Relaxed structures: I4/mmm In(110) on Cmcm HfGe2(010)

5 cells of In(110) on 4 of HfGe2(010), with [1-13] along [001]; the film is strained by +2.2% and +0.1% in the plane and −1.9% along its normal. The learned potential PET-MAD placed the film on the substrate, for up to three pairs of terminations. DFT then relaxed up to 6 Å on each side of the interface, with the rest of the substrate held and the rest of the film rigid, and the same atoms of each slab alone.

The interface (Ge32Hf16In25), relaxed in r2SCAN+rVV10:
73
Lattice="7.4656 0 0 0 7.5595 0 0 0 38.4" pbc="T T F"
Ge 0.933 1.896 7.037
Ge 4.665 1.896 7.037
Ge 0.933 5.676 7.037
Ge 4.665 5.676 7.037
Ge 2.803 0.011 7.056
Ge 6.535 0.011 7.056
Ge 2.803 3.79 7.056
Ge 6.535 3.79 7.056
Hf 2.8 1.889 9.345
Hf 6.532 1.889 9.345
Hf 2.8 5.669 9.345
Hf 6.532 5.669 9.345
Ge 0.933 3.778 9.706
Ge 4.666 3.778 9.706
Ge 0.933 7.558 9.706
Ge 4.666 7.558 9.706
Ge 2.8 0 11.6
Ge 6.532 0 11.6
Ge 2.8 3.78 11.6
Ge 6.532 3.78 11.6
Hf 0.933 1.89 12.296
Hf 4.666 1.89 12.296
Hf 0.933 5.67 12.296
Hf 4.666 5.67 12.296
Ge 0.933 0 14.445
Ge 4.666 0 14.445
Ge 0.933 3.78 14.445
Ge 4.666 3.78 14.445
Ge 2.8 1.89 14.453
Ge 6.532 1.89 14.453
Ge 2.8 5.67 14.453
Ge 6.532 5.67 14.453
Hf 6.527 0.116 16.596
Hf 6.524 3.664 16.596
Hf 2.807 3.894 16.596
Hf 2.808 7.468 16.575
Ge 1.086 1.885 17.445
Ge 0.771 5.685 17.397
Ge 4.522 1.882 17.489
Ge 4.832 5.692 17.451
Ge 2.8 5.707 18.982
Ge 6.541 1.889 19.121
Hf 0.948 3.819 19.487
Hf 4.644 3.792 19.543
Hf 0.927 7.537 19.572
Hf 4.666 0.004 19.683
Ge 2.748 1.891 19.941
Ge 6.54 5.645 20.021
In 3.121 5.106 21.869
In 4.868 2.213 22.181
In 2.011 0.446 22.422
In 0.153 3.9 22.361
In 6.491 7.186 22.374
In 2.71 2.805 24.503
In 5.535 4.665 24.554
In 4.169 7.487 24.642
In 7.156 1.66 24.659
In 1.188 5.881 24.704
In 1.934 0.688 27.046
In 4.921 2.2 27.046
In 0.441 3.712 27.046
In 3.428 5.224 27.046
In 6.414 6.736 27.046
In 7.161 1.437 29.334
In 2.682 2.949 29.334
In 5.668 4.461 29.334
In 1.189 5.973 29.334
In 4.175 7.485 29.334
In 1.936 0.686 31.645
In 4.922 2.198 31.645
In 0.442 3.71 31.645
In 3.429 5.222 31.645
In 6.415 6.734 31.645

The strained slab of I4/mmm In(110) alone (In25), relaxed in r2SCAN+rVV10:
25
Lattice="7.4656 0 0 0 7.5595 0 0 0 22.4" pbc="T T F"
In 1.913 0.711 6.424
In 4.899 2.223 6.424
In 0.42 3.735 6.424
In 3.406 5.246 6.424
In 6.393 6.758 6.424
In 7.139 1.466 8.821
In 2.66 2.978 8.821
In 5.646 4.49 8.821
In 1.167 6.002 8.821
In 4.153 7.514 8.821
In 1.913 0.711 11.2
In 4.899 2.223 11.2
In 0.42 3.735 11.2
In 3.406 5.247 11.2
In 6.392 6.759 11.2
In 7.14 1.46 13.488
In 2.66 2.972 13.488
In 5.647 4.484 13.488
In 1.167 5.995 13.488
In 4.154 7.507 13.488
In 1.914 0.709 15.799
In 4.901 2.221 15.799
In 0.421 3.733 15.799
In 3.407 5.245 15.799
In 6.394 6.757 15.799

The interface (Ge32Hf16In25), relaxed in r2SCAN+rVV10:
73
Lattice="7.4656 0 0 0 7.5595 0 0 0 38.4" pbc="T T F"
Ge 0.933 1.887 7.164
Ge 4.666 1.887 7.164
Ge 0.933 5.667 7.164
Ge 4.666 5.667 7.164
Hf 2.797 3.778 7.324
Hf 6.53 3.778 7.324
Hf 2.797 7.557 7.324
Hf 6.53 7.557 7.324
Ge 2.798 1.887 9.294
Ge 6.531 1.887 9.294
Ge 2.798 5.667 9.294
Ge 6.531 5.667 9.294
Hf 0.933 3.775 10.018
Hf 4.666 3.775 10.018
Hf 0.933 7.555 10.018
Hf 4.666 7.555 10.018
Ge 0.933 1.89 12.147
Ge 4.666 1.89 12.147
Ge 0.933 5.67 12.147
Ge 4.666 5.67 12.147
Ge 2.8 0 12.155
Ge 6.532 0 12.155
Ge 2.8 3.78 12.155
Ge 6.532 3.78 12.155
Hf 2.8 1.89 14.305
Hf 6.532 1.89 14.305
Hf 2.8 5.67 14.305
Hf 6.532 5.67 14.305
Ge 0.933 0 15.001
Ge 4.666 0 15.001
Ge 0.933 3.78 15.001
Ge 4.666 3.78 15.001
Ge 6.539 -0.001 16.848
Ge 2.792 3.776 16.8
Ge 6.54 3.772 16.838
Ge 2.793 7.554 16.815
Hf 4.648 1.879 17.345
Hf 4.67 5.66 17.346
Hf 0.934 1.89 17.392
Hf 0.946 5.671 17.387
Ge 4.69 3.764 19.48
Ge 4.67 0.018 19.631
Ge 0.928 3.79 19.567
Ge 2.802 1.929 19.746
Ge 2.857 5.659 19.731
Ge 0.973 7.549 19.717
Ge 6.542 1.937 19.931
Ge 6.506 5.622 19.867
In 2.633 3.992 22.184
In 4.123 0.878 22.446
In 5.905 5.451 22.638
In 1.17 7.181 22.618
In 7.134 2.438 22.692
In 4.77 3.097 24.8
In 3.54 6.163 24.806
In 0.568 4.846 25.041
In 1.835 1.737 25.11
In 6.369 0.193 25.165
In 4.173 0.922 27.65
In 7.159 2.434 27.65
In 2.68 3.946 27.65
In 5.666 5.457 27.65
In 1.187 6.969 27.65
In 6.414 0.159 29.939
In 1.934 1.67 29.939
In 4.92 3.182 29.939
In 0.441 4.694 29.939
In 3.427 6.206 29.939
In 4.174 0.92 32.25
In 7.161 2.432 32.25
In 2.681 3.944 32.25
In 5.667 5.456 32.25
In 1.188 6.968 32.25
